Relaxed point defects in TaNbW2S8 (Pmm2)

Each is one defect in a periodic cell, named by the atoms that it adds and removes. Nearby atoms may have rearranged, and its site needn't be the most stable one. Unless it was free, the lattice is the bulk crystal's, which may come from another functional.

One S vacancy (Nb6S47Ta6W12), relaxed in r2SCAN+rVV10:
71
Lattice="-9.7698 0 5.6511 19.5396 0 0 0 12.2931 0" pbc="T T T"
S 6.515 3.909 0.243
S 9.835 3.932 0.177
S 12.961 3.932 0.177
S 16.281 3.909 0.243
Ta 0.008 11.589 0.247
Ta 3.248 11.589 0.247
Ta 6.52 11.59 0.247
Ta 9.763 11.588 0.247
Ta 13.033 11.588 0.247
Ta 16.276 11.59 0.247
S 0.008 3.921 0.309
S 3.249 3.921 0.309
S -0.018 6.964 0.275
S 3.275 6.964 0.275
S 6.492 6.953 0.255
S 9.79 6.989 0.26
S 13.006 6.989 0.26
S 16.304 6.953 0.255
S -3.252 0.826 2.182
S -0.001 0.825 2.182
S 3.257 0.825 2.182
S 6.509 0.826 2.182
S 9.773 0.825 2.181
S 13.023 0.825 2.181
Nb -3.283 5.42 2.204
Nb 6.54 5.42 2.204
Nb 9.725 5.422 2.198
Nb 13.071 5.422 2.198
Nb 0.087 5.465 2.243
Nb 3.17 5.465 2.243
S -3.253 10.06 2.182
S -0.002 10.06 2.182
S 3.259 10.06 2.182
S 6.509 10.06 2.182
S 9.772 10.06 2.182
S 13.024 10.06 2.182
S -4.88 3.83 3.138
S 8.137 3.83 3.138
S -1.559 3.9 3.14
S 4.815 3.9 3.14
S -4.882 7.018 3.139
S -1.61 6.993 3.123
S 4.866 6.993 3.123
S 8.139 7.018 3.139
S 11.398 6.971 3.138
S 1.628 7.112 3.142
W -4.884 11.589 3.112
W -1.627 11.588 3.123
W 1.628 11.586 3.113
W 4.883 11.588 3.123
W 8.141 11.589 3.112
W 11.398 11.589 3.122
S 11.398 3.891 3.152
W -4.888 5.423 4.943
W 8.144 5.423 4.943
W 1.628 5.496 4.906
S -8.141 0.863 4.961
S -4.885 0.853 4.962
S -1.628 0.864 4.962
S 1.628 0.853 4.961
S 4.884 0.864 4.962
S 8.142 0.853 4.962
W -8.141 5.441 5.013
W -1.611 5.452 4.981
W 4.867 5.452 4.981
S -8.141 10.023 4.962
S -4.885 10.033 4.962
S -1.629 10.024 4.963
S 1.628 10.032 4.962
S 4.885 10.024 4.963
S 8.142 10.033 4.962
